Relaxed structures: P213 RuSi(100) on P213 OsSi(100)

1 cell of RuSi(100) on 1 of OsSi(100), with [010] along [010]; the film is strained by +0.9% and +0.9% in the plane and −0.8% along its normal. The learned potential PET-MAD placed the film on the substrate, for up to three pairs of terminations. DFT then relaxed up to 6 Å on each side of the interface, with the rest of the substrate held and the rest of the film rigid, and the same atoms of each slab alone.

The interface (20 Os, 20 Ru and 40 Si atoms), relaxed in r2SCAN+rVV10:
80
Lattice="4.7442 0 0 0 4.7442 0 0 0 60.48" pbc="T T F"
Os 0.487 1.967 7.69
Si 2.908 2.826 7.654
Si 0.393 4.318 8.303
Os 2.871 0.479 8.537
Si 4.295 1.938 9.92
Os 1.838 2.956 9.866
Si 1.984 0.437 10.749
Os 4.171 4.16 10.924
Os 0.574 1.776 12.122
Si 2.781 2.781 12.287
Si 0.409 4.335 13.105
Os 2.966 0.594 13.29
Os 1.778 2.966 14.474
Si 4.335 1.963 14.659
Si 1.963 0.409 15.477
Os 4.15 4.15 15.662
Os 0.594 1.778 16.846
Si 2.781 2.781 17.032
Si 0.409 4.335 17.849
Os 2.966 0.594 18.034
Os 1.778 2.966 19.219
Si 4.335 1.963 19.404
Si 1.963 0.409 20.221
Os 4.15 4.15 20.406
Os 0.594 1.778 21.591
Si 2.781 2.781 21.776
Si 0.409 4.335 22.593
Os 2.966 0.594 22.778
Os 1.778 2.966 23.963
Si 4.335 1.963 24.148
Si 1.964 0.409 24.966
Os 4.152 4.151 25.149
Os 0.593 1.78 26.333
Si 2.78 2.784 26.519
Si 0.408 4.339 27.338
Os 2.962 0.599 27.516
Os 1.785 2.968 28.704
Si 4.341 1.958 28.893
Si 1.96 0.42 29.717
Os 4.164 4.161 29.868
Ru 0.576 1.795 31.065
Si 2.769 2.792 31.229
Si 0.407 4.354 32.067
Ru 2.941 0.601 32.195
Ru 1.804 2.967 33.4
Si 4.34 1.975 33.542
Si 1.968 0.426 34.381
Ru 4.178 4.177 34.515
Ru 0.569 1.805 35.725
Si 2.779 2.799 35.868
Si 0.412 4.345 36.693
Ru 2.942 0.596 36.839
Ru 1.801 2.97 38.051
Si 4.336 1.965 38.195
Si 1.957 0.429 39.025
Ru 4.175 4.174 39.17
Ru 0.568 1.806 40.382
Si 2.781 2.805 40.526
Si 0.412 4.345 41.355
Ru 2.942 0.596 41.501
Ru 1.801 2.97 42.712
Si 4.336 1.965 42.857
Si 1.957 0.429 43.687
Ru 4.175 4.174 43.831
Ru 0.568 1.806 45.044
Si 2.781 2.805 45.187
Si 0.412 4.345 46.016
Ru 2.942 0.596 46.162
Ru 1.801 2.97 47.374
Si 4.336 1.965 47.518
Si 1.958 0.429 48.341
Ru 4.19 4.174 48.488
Ru 0.556 1.817 49.694
Si 2.762 2.824 49.825
Ru 2.887 0.61 50.705
Si 0.427 4.345 50.695
Ru 1.861 2.887 52.029
Si 4.321 2.029 52.191
Si 1.816 0.473 52.859
Ru 4.249 4.419 52.892

The strained slab of P213 RuSi(100) alone (20 Ru and 20 Si atoms), relaxed in r2SCAN+rVV10:
40
Lattice="4.7442 0 0 0 4.7442 0 0 0 35.84" pbc="T T F"
Ru 0.461 2.061 7.086
Si 2.853 2.796 7.129
Si 0.47 4.423 7.801
Ru 2.932 0.519 8.004
Si 4.329 2.012 9.309
Ru 1.853 2.996 9.303
Si 2 0.47 10.193
Ru 4.202 4.197 10.339
Ru 0.571 1.816 11.538
Si 2.801 2.811 11.675
Si 0.423 4.359 12.508
Ru 2.954 0.61 12.654
Ru 1.812 2.985 13.865
Si 4.348 1.979 14.01
Si 1.969 0.443 14.839
Ru 4.186 4.188 14.984
Ru 0.58 1.82 16.197
Si 2.793 2.82 16.34
Si 0.423 4.359 17.169
Ru 2.954 0.61 17.315
Ru 1.812 2.985 18.527
Si 4.348 1.979 18.671
Si 1.969 0.443 19.501
Ru 4.186 4.188 19.645
Ru 0.58 1.82 20.858
Si 2.793 2.82 21.002
Si 0.423 4.359 21.831
Ru 2.954 0.61 21.977
Ru 1.812 2.985 23.188
Si 4.348 1.979 23.333
Si 1.97 0.443 24.156
Ru 4.202 4.188 24.302
Ru 0.568 1.831 25.509
Si 2.774 2.839 25.639
Ru 2.899 0.624 26.52
Si 0.438 4.359 26.509
Ru 1.873 2.901 27.843
Si 4.332 2.043 28.005
Si 1.827 0.487 28.674
Ru 4.261 4.434 28.706
